Relaxed structures from a DFT study of a single Cu adatom on Cu(110) under 3% of biaxial tension

They can include metastable forms and reference structures, such as a clean host or a free molecule. Learned potentials proposed many of the starting structures, and made any amorphous part.

A clean slab (Cu84), relaxed in r2SCAN+rVV10 with the first 36 atoms held:
84
Lattice="10.373 0 0 0 11.0023 0 0 0 23.1" pbc="T T F"
Cu 0 0 2
Cu 2.593 0 2
Cu 5.187 0 2
Cu 7.78 0 2
Cu 0 3.667 2
Cu 2.593 3.667 2
Cu 5.187 3.667 2
Cu 7.78 3.667 2
Cu 0 7.335 2
Cu 2.593 7.335 2
Cu 5.187 7.335 2
Cu 7.78 7.335 2
Cu 1.297 1.834 3.259
Cu 3.89 1.834 3.259
Cu 6.483 1.834 3.259
Cu 9.076 1.834 3.259
Cu 1.297 5.501 3.259
Cu 3.89 5.501 3.259
Cu 6.483 5.501 3.259
Cu 9.076 5.501 3.259
Cu 1.297 9.168 3.259
Cu 3.89 9.168 3.259
Cu 6.483 9.168 3.259
Cu 9.076 9.168 3.259
Cu 0 0 4.518
Cu 2.593 0 4.518
Cu 5.187 0 4.518
Cu 7.78 0 4.518
Cu 0 3.667 4.518
Cu 2.593 3.667 4.518
Cu 5.187 3.667 4.518
Cu 7.78 3.667 4.518
Cu 0 7.335 4.518
Cu 2.593 7.335 4.518
Cu 5.187 7.335 4.518
Cu 7.78 7.335 4.518
Cu 1.297 1.834 5.739
Cu 3.89 1.834 5.739
Cu 6.483 1.834 5.739
Cu 9.076 1.834 5.739
Cu 1.297 5.501 5.739
Cu 3.89 5.501 5.739
Cu 6.483 5.501 5.739
Cu 9.076 5.501 5.739
Cu 1.297 9.168 5.739
Cu 3.89 9.168 5.739
Cu 6.483 9.168 5.739
Cu 9.076 9.168 5.739
Cu 0 0 6.948
Cu 2.593 0 6.948
Cu 5.187 0 6.948
Cu 7.78 0 6.948
Cu 0 3.667 6.948
Cu 2.593 3.667 6.948
Cu 5.187 3.667 6.948
Cu 7.78 3.667 6.948
Cu 0 7.335 6.948
Cu 2.593 7.335 6.948
Cu 5.187 7.335 6.948
Cu 7.78 7.335 6.948
Cu 1.297 1.834 8.246
Cu 3.89 1.834 8.246
Cu 6.483 1.834 8.246
Cu 9.076 1.834 8.246
Cu 1.297 5.501 8.246
Cu 3.89 5.501 8.246
Cu 6.483 5.501 8.246
Cu 9.076 5.501 8.246
Cu 1.297 9.168 8.246
Cu 3.89 9.168 8.246
Cu 6.483 9.168 8.246
Cu 9.076 9.168 8.246
Cu 0 0 9.324
Cu 2.593 0 9.324
Cu 5.187 0 9.324
Cu 7.78 0 9.324
Cu 0 3.667 9.324
Cu 2.593 3.667 9.324
Cu 5.187 3.667 9.324
Cu 7.78 3.667 9.324
Cu 0 7.335 9.324
Cu 2.593 7.335 9.324
Cu 5.187 7.335 9.324
Cu 7.78 7.335 9.324

A clean slab (Cu84), relaxed in PBEsol with the first 36 atoms held:
84
Lattice="10.3824 0 0 0 11.0122 0 0 0 23.1208" pbc="T T F"
Cu 0 0 2.002
Cu 2.596 0 2.002
Cu 5.191 0 2.002
Cu 7.787 0 2.002
Cu 0 3.671 2.002
Cu 2.596 3.671 2.002
Cu 5.191 3.671 2.002
Cu 7.787 3.671 2.002
Cu 0 7.341 2.002
Cu 2.596 7.341 2.002
Cu 5.191 7.341 2.002
Cu 7.787 7.341 2.002
Cu 1.298 1.835 3.262
Cu 3.893 1.835 3.262
Cu 6.489 1.835 3.262
Cu 9.085 1.835 3.262
Cu 1.298 5.506 3.262
Cu 3.893 5.506 3.262
Cu 6.489 5.506 3.262
Cu 9.085 5.506 3.262
Cu 1.298 9.177 3.262
Cu 3.893 9.177 3.262
Cu 6.489 9.177 3.262
Cu 9.085 9.177 3.262
Cu 0 0 4.522
Cu 2.596 0 4.522
Cu 5.191 0 4.522
Cu 7.787 0 4.522
Cu 0 3.671 4.522
Cu 2.596 3.671 4.522
Cu 5.191 3.671 4.522
Cu 7.787 3.671 4.522
Cu 0 7.341 4.522
Cu 2.596 7.341 4.522
Cu 5.191 7.341 4.522
Cu 7.787 7.341 4.522
Cu 1.298 1.835 5.743
Cu 3.893 1.835 5.743
Cu 6.489 1.835 5.743
Cu 9.085 1.835 5.743
Cu 1.298 5.506 5.743
Cu 3.893 5.506 5.743
Cu 6.489 5.506 5.743
Cu 9.085 5.506 5.743
Cu 1.298 9.177 5.743
Cu 3.893 9.177 5.743
Cu 6.489 9.177 5.743
Cu 9.085 9.177 5.743
Cu 0 0 6.951
Cu 2.596 0 6.951
Cu 5.191 0 6.951
Cu 7.787 0 6.951
Cu 0 3.671 6.951
Cu 2.596 3.671 6.951
Cu 5.191 3.671 6.951
Cu 7.787 3.671 6.951
Cu 0 7.341 6.951
Cu 2.596 7.341 6.951
Cu 5.191 7.341 6.951
Cu 7.787 7.341 6.951
Cu 1.298 1.835 8.251
Cu 3.893 1.835 8.251
Cu 6.489 1.835 8.251
Cu 9.085 1.835 8.251
Cu 1.298 5.506 8.251
Cu 3.893 5.506 8.251
Cu 6.489 5.506 8.251
Cu 9.085 5.506 8.251
Cu 1.298 9.177 8.251
Cu 3.893 9.177 8.251
Cu 6.489 9.177 8.251
Cu 9.085 9.177 8.251
Cu 0 0 9.325
Cu 2.596 0 9.325
Cu 5.191 0 9.325
Cu 7.787 0 9.325
Cu 0 3.671 9.325
Cu 2.596 3.671 9.325
Cu 5.191 3.671 9.325
Cu 7.787 3.671 9.325
Cu 0 7.341 9.325
Cu 2.596 7.341 9.325
Cu 5.191 7.341 9.325
Cu 7.787 7.341 9.325

A clean slab (Cu84), relaxed in RPBE with the first 36 atoms held:
84
Lattice="10.7008 0 0 0 11.3499 0 0 0 23.83" pbc="T T F"
Cu 0 0 2.063
Cu 2.675 0 2.063
Cu 5.35 0 2.063
Cu 8.026 0 2.063
Cu 0 3.783 2.063
Cu 2.675 3.783 2.063
Cu 5.35 3.783 2.063
Cu 8.026 3.783 2.063
Cu 0 7.567 2.063
Cu 2.675 7.567 2.063
Cu 5.35 7.567 2.063
Cu 8.026 7.567 2.063
Cu 1.338 1.892 3.362
Cu 4.013 1.892 3.362
Cu 6.688 1.892 3.362
Cu 9.363 1.892 3.362
Cu 1.338 5.675 3.362
Cu 4.013 5.675 3.362
Cu 6.688 5.675 3.362
Cu 9.363 5.675 3.362
Cu 1.338 9.458 3.362
Cu 4.013 9.458 3.362
Cu 6.688 9.458 3.362
Cu 9.363 9.458 3.362
Cu 0 0 4.66
Cu 2.675 0 4.66
Cu 5.35 0 4.66
Cu 8.026 0 4.66
Cu 0 3.783 4.66
Cu 2.675 3.783 4.66
Cu 5.35 3.783 4.66
Cu 8.026 3.783 4.66
Cu 0 7.567 4.66
Cu 2.675 7.567 4.66
Cu 5.35 7.567 4.66
Cu 8.026 7.567 4.66
Cu 1.338 1.892 5.921
Cu 4.013 1.892 5.921
Cu 6.688 1.892 5.921
Cu 9.363 1.892 5.921
Cu 1.338 5.675 5.921
Cu 4.013 5.675 5.921
Cu 6.688 5.675 5.921
Cu 9.363 5.675 5.921
Cu 1.338 9.458 5.921
Cu 4.013 9.458 5.921
Cu 6.688 9.458 5.921
Cu 9.363 9.458 5.921
Cu 0 0 7.168
Cu 2.675 0 7.168
Cu 5.35 0 7.168
Cu 8.026 0 7.168
Cu 0 3.783 7.168
Cu 2.675 3.783 7.168
Cu 5.35 3.783 7.168
Cu 8.026 3.783 7.168
Cu 0 7.567 7.168
Cu 2.675 7.567 7.168
Cu 5.35 7.567 7.168
Cu 8.026 7.567 7.168
Cu 1.338 1.892 8.509
Cu 4.013 1.892 8.509
Cu 6.688 1.892 8.509
Cu 9.363 1.892 8.509
Cu 1.338 5.675 8.509
Cu 4.013 5.675 8.509
Cu 6.688 5.675 8.509
Cu 9.363 5.675 8.509
Cu 1.338 9.458 8.509
Cu 4.013 9.458 8.509
Cu 6.688 9.458 8.509
Cu 9.363 9.458 8.509
Cu 0 0 9.619
Cu 2.675 0 9.619
Cu 5.35 0 9.619
Cu 8.026 0 9.619
Cu 0 3.783 9.619
Cu 2.675 3.783 9.619
Cu 5.35 3.783 9.619
Cu 8.026 3.783 9.619
Cu 0 7.567 9.619
Cu 2.675 7.567 9.619
Cu 5.35 7.567 9.619
Cu 8.026 7.567 9.619
